Relaxed surfaces of Sr5Si2N6 (C2/c)

Miller indices refer to the conventional cell with roughly a = 10.1 Å, b = 6.5 Å, c = 13.4 Å, beta = 100.3°. A slab's termination, or an adsorbate's site, needn't be the most stable one. Unless it was free, the lattice is the bulk crystal's, which may come from another functional.

A (11-1) slab (24 N, 8 Si and 20 Sr atoms), relaxed in r2SCAN:
52
Lattice="6.0122 0 0 0.5098 13.7998 0 0 0 25.9836" pbc="T T F"
Sr 2.951 3.668 7.666
N 1 2.355 8.264
Sr 5.231 0.503 8.769
Sr 2.015 7.304 9.045
N 3.885 5.525 9.07
N 5.281 8.239 9.431
Si 1.904 1.604 9.543
N 3.519 2.24 9.598
Sr 0.5 10.493 9.631
N 2.22 13.661 9.687
Sr 5.571 3.639 9.751
Si 4.902 6.602 10.005
N 2.625 9.555 10.239
N 0.373 5.876 10.635
Si 4.162 8.851 10.711
Sr 3.585 11.892 10.935
Sr 2.458 4.475 11.097
N 5.796 13.182 11.068
N 1.013 1.897 11.163
Si 0.856 0.093 11.253
N 3.817 7.22 11.386
N 5.128 9.913 11.693
Sr 1.224 8.103 12.041
Sr 3.82 1.259 12.095
N 2.243 13.31 12.646
Sr 5.167 5.553 12.944
Sr 6.406 11.542 13.04
N 3.318 3.785 13.337
Sr 1.231 2.037 13.888
Sr 4.337 8.993 13.942
N 0.433 7.183 14.291
N 1.743 9.876 14.597
Si 4.195 3.202 14.73
N 4.038 1.398 14.821
N 5.777 3.914 14.916
Sr 3.103 12.62 14.886
Sr 1.976 5.204 15.049
Si 1.399 8.245 15.272
N 5.188 11.22 15.349
N 2.936 7.54 15.744
Si 0.659 10.493 15.978
Sr 6.002 13.457 16.233
N 3.341 3.435 16.296
N 1.532 1.056 16.385
Si 3.147 1.692 16.441
Sr 5.061 6.602 16.352
N 6.292 8.856 16.552
Sr 3.546 9.792 16.938
N 1.675 11.57 16.913
Sr 5.832 2.793 17.214
N 4.051 0.941 17.72
Sr 2.609 13.427 18.318

A (110) slab (24 N, 8 Si and 20 Sr atoms), relaxed in r2SCAN:
52
Lattice="6.0122 0 0 -2.0156 13.2182 0 0 0 25.204" pbc="T T F"
Sr 4.324 9.904 7.787
N 0.11 8.43 8.07
Sr 5.061 0.108 8.251
Si 1.477 7.466 8.324
Sr 2.448 3.607 8.393
N 0.835 1.822 8.47
N 1.301 5.817 8.548
N -0.316 12.242 8.848
Sr 4.74 6.378 8.924
N 2.876 8.228 8.894
Si 1.83 0.732 9.356
Sr 1.19 10.265 9.45
N 3.41 1.338 9.677
N 3.299 11.338 9.981
Sr 5.428 2.583 10.325
Si -1.15 11.931 10.42
N 3.837 4.54 10.57
N 0.98 0.393 11.004
Sr 1.818 6.125 11.061
Sr 3.974 9.038 11.075
N -0.264 10.867 11.492
Sr 1.832 12.728 11.648
N -0.818 6.871 11.776
Sr 2.339 2.703 11.89
Si 4.82 5.122 11.881
N 0.279 4.191 12.159
N 2.756 7.964 13.045
Si 4.227 7.033 13.323
Sr 0.696 9.452 13.314
N 3.853 5.284 13.428
Sr -0.812 12.646 13.556
N 3.299 1.288 13.712
Sr 5.073 3.117 14.129
Sr 1.217 6.03 14.143
N 2.055 11.762 14.2
N -0.802 7.615 14.634
Si 4.186 0.224 14.784
Sr 3.619 9.572 14.879
N 5.748 0.817 15.223
N -0.375 10.817 15.527
Sr 1.845 1.89 15.754
Si 1.206 11.423 15.848
N 0.159 3.927 16.31
Sr 4.307 5.777 16.28
N 1.335 13.131 16.356
N 1.734 6.338 16.656
N 2.2 10.333 16.734
Sr 0.587 8.547 16.811
Si 1.558 4.689 16.88
Sr 3.986 12.047 16.953
N 2.925 3.725 17.134
Sr 4.723 2.251 17.417

A (11-2) slab (36 N, 12 Si and 30 Sr atoms), relaxed in r2SCAN:
78
Lattice="6.0122 0 0 -2.9769 16.2999 0 0 0 27.9277" pbc="T T F"
Sr 2.891 13.764 7.923
Sr -0.436 5.724 8.163
N 0.208 3.166 8.343
Sr -1.461 10.476 8.348
N 5.371 0.311 8.431
N 1.703 11.61 8.481
Si 0.496 1.545 8.695
Sr 3.78 2.769 8.833
N -0.941 13.14 8.793
Sr 0.093 15.54 8.772
N 0.361 8.882 8.993
N 3.464 5.261 9.249
Si 1.368 10.192 9.501
Si 0.576 12.578 9.504
N 1.781 1.185 9.803
Sr 2.005 7.219 10.013
N 1.517 13.917 10.116
N 2.858 9.679 10.304
Sr 1.348 3.909 10.524
N -0.137 5.941 10.634
N 0.254 11.241 10.643
Si 4.295 5.238 10.785
Sr 3.662 12.228 10.934
Sr 2.986 15.747 10.855
Sr -1.069 8.403 11.133
N 4.207 3.591 11.508
N 3.333 6.018 12.116
Sr 2.699 1.149 12.268
Sr 1.623 10.089 12.54
Sr 0.789 13.699 12.603
N -1.746 14.691 12.835
Si 3.339 4.39 12.896
N 4.791 0.038 13.095
N 1.789 3.651 13.066
Sr 0.404 5.853 13.271
Sr -0.35 2.481 13.409
N 2.86 12.135 13.39
N -0.17 8.49 13.545
Si -2.742 15.782 13.911
Si -2.158 13.404 14.017
N 4.259 4.396 14.383
N 1.23 0.751 14.537
Sr -1.572 10.405 14.518
Sr 3.685 7.032 14.657
N -0.701 12.848 14.833
N 2.301 9.235 14.862
Si 0.75 8.496 15.032
N 2.858 14.495 15.092
Sr 0.323 15.487 15.325
Sr 2.466 2.797 15.388
Sr 1.391 11.737 15.66
N 0.756 6.868 15.811
N -0.117 9.295 16.419
Sr 5.159 4.483 16.795
Sr 0.427 0.658 16.993
Si -0.205 7.648 17.143
Sr -1.873 13.439 17.073
N 3.835 1.645 17.285
N 4.226 6.945 17.294
Sr 2.742 8.977 17.404
N 1.231 3.207 17.623
N -0.404 15.269 17.812
Sr 2.085 5.667 17.914
N 2.309 11.701 18.125
Si 3.513 0.307 18.424
Si 2.721 2.694 18.427
N 0.625 7.625 18.679
N 3.729 4.004 18.934
Sr 0.31 10.117 19.094
N 2.054 16.046 19.134
Si 3.594 11.341 19.233
Sr 1.019 13.646 19.156
N 2.386 1.276 19.446
N -1.282 12.575 19.497
Sr 5.551 2.41 19.58
N 3.882 9.72 19.584
Sr 4.526 7.162 19.765
Sr -1.778 15.421 20.005

A (112) slab (36 N, 12 Si and 30 Sr atoms), relaxed in r2SCAN:
78
Lattice="6.0122 0 0 -1.0543 17.9418 0 0 0 27.3426" pbc="T T F"
Sr 3.698 5.251 7.802
N 4.375 7.516 8.271
Sr 4.727 12.524 8.274
Sr 3.22 16.779 8.298
Sr 1.837 8.009 8.471
N 0.766 16.112 8.636
N 4.168 14.699 8.931
Si 4.736 8.992 8.994
N 1.624 5.503 9.052
N 3.61 10.246 9.108
Si -0.24 14.967 9.521
Sr 0.256 3.218 9.61
N 0.452 13.366 9.832
N 0.899 0.812 9.922
N 4.029 4.267 10.049
N 0.125 9.074 9.967
Si 0.694 17.216 9.984
Sr 1.66 11.366 10.272
Si 2.522 5.101 10.497
Sr 5.414 6.447 10.573
N 2.305 17.438 10.609
Sr 2.956 1.98 10.845
Sr 2.587 14.765 10.826
N -0.126 15.953 11.081
N 1.455 4.166 11.649
Sr 4.67 10.608 11.594
N 2.877 6.382 11.671
Sr 4.381 17.933 11.726
Sr 1.491 8.544 12.194
N 3.178 12.529 12.422
Sr 0.004 13.723 12.441
N 0.775 10.966 12.711
Si 1.734 5.532 12.814
Sr 4.668 4.222 12.955
N 3.934 1.734 13.104
N 0.283 6.462 13.104
Sr 1.287 17.21 13.138
Si 2.318 11.251 13.427
N 3.274 9.794 13.576
N 2.194 14.959 13.767
Si 3.15 13.502 13.916
N 0.227 0.349 14.238
N 2.588 5.077 14.239
Sr 4.18 7.543 14.205
Sr 1.854 2.59 14.388
Si 4.788 1.28 14.528
N 4.693 13.787 14.632
Sr -0.548 11.03 14.902
N 2.29 12.225 14.92
Sr 3.977 16.209 15.149
Sr 1.087 6.821 15.617
N 3.645 0.43 15.672
N 5.067 2.646 15.693
Sr 0.797 14.145 15.749
N -0.418 8.8 16.262
Sr 3.566 4.831 16.498
Sr 2.881 9.989 16.517
N 3.162 7.315 16.733
Sr 1.108 0.364 16.769
Si 4 1.711 16.846
Sr 3.808 13.387 17.071
N 2.493 2.545 17.294
N 5.623 6 17.42
Si 4.773 7.538 17.359
N -0.669 15.679 17.375
N 5.015 11.387 17.511
Sr 0.254 3.594 17.732
Si -0.305 9.787 17.821
N 1.858 14.508 18.234
N 4.898 1.308 18.291
Si 0.732 15.761 18.349
N 1.3 10.054 18.412
N 4.701 8.642 18.707
Sr 3.631 16.745 18.871
Sr 2.248 7.974 19.045
Sr 0.741 12.23 19.069
N 1.093 17.238 19.072
Sr 2.824 1.561 19.54
